Relaxed point defects in Sc3TiN4 (Cmmm)

Each is one defect in a periodic cell, named by the atoms that it adds and removes. Nearby atoms may have rearranged, and its site needn't be the most stable one. Unless it was free, the lattice is the bulk crystal's, which may come from another functional.

One interstitial B atom (BN32Sc24Ti8), relaxed in r2SCAN with the lattice free:
65
Lattice="-6.2675 0.0372 -6.2949 0 8.8378 6.2424 0 -17.6012 -25.0746" pbc="T T T"
Ti -6.253 -13.178 -28.255
N -6.251 -15.337 -28.245
Sc -4.681 -15.385 -26.671
N -4.744 -13.184 -26.673
Sc -3.131 -13.178 -25.087
N -6.236 -11.006 -25.087
Sc -1.564 -15.385 -23.509
Sc -4.71 -10.96 -23.536
N -3.131 -10.678 -21.799
B -3.131 -9.534 -20.759
N -4.444 -8.849 -20.456
N -1.819 -8.849 -20.456
N -1.502 -13.226 -20.382
Sc -1.461 -11.104 -20.319
N -6.224 -6.526 -18.876
N -3.131 -6.634 -18.824
Ti -6.224 -4.358 -18.849
Ti -3.131 -8.759 -18.597
Sc -4.699 -6.548 -17.266
N -4.738 -4.331 -17.26
N -4.647 -8.786 -17.243
N -1.615 -8.786 -17.243
Sc -0.031 -8.799 -15.709
N -3.131 -6.618 -15.692
Sc -3.131 -4.409 -15.696
N -6.263 -2.189 -15.708
Sc -1.546 -6.574 -14.14
N -4.761 -4.388 -14.14
Sc -4.801 -2.267 -14.077
Sc -3.131 -4.384 -12.558
N -3.131 -2.151 -12.518
Sc -1.521 -6.539 -11.048
N -1.49 -4.377 -10.992
Sc -4.702 -2.193 -10.979
Sc -1.56 -2.193 -10.979
Sc -6.232 0.038 -9.467
N -0.011 -6.573 -9.413
Ti -0.009 -4.415 -9.423
N -3.131 -2.12 -9.417
Ti -3.131 0.049 -9.4
N -4.671 0.028 -7.889
N -1.591 0.028 -7.889
Sc -4.716 2.263 -7.898
N -1.518 -4.421 -7.841
Sc -1.583 -2.204 -7.849
Ti -3.131 0.065 -6.422
N -3.131 2.204 -6.358
N -0.026 -2.243 -6.254
N -3.131 -2.137 -6.27
Sc -0.013 0.021 -6.298
N -4.688 0.056 -4.81
N -1.575 0.056 -4.81
Sc -4.741 2.299 -4.806
Sc -1.553 -2.196 -4.704
N -4.773 4.461 -4.75
Ti -3.131 0.285 -3.633
N -3.131 2.228 -3.245
Sc -3.131 4.442 -3.17
N -6.267 6.611 -3.17
Sc -1.581 2.216 -1.597
Sc -4.68 6.633 -1.607
Sc -6.249 8.859 -0.056
N -0.038 2.238 -0.044
Ti -0.038 4.405 -0.017
N -1.524 4.432 1.572
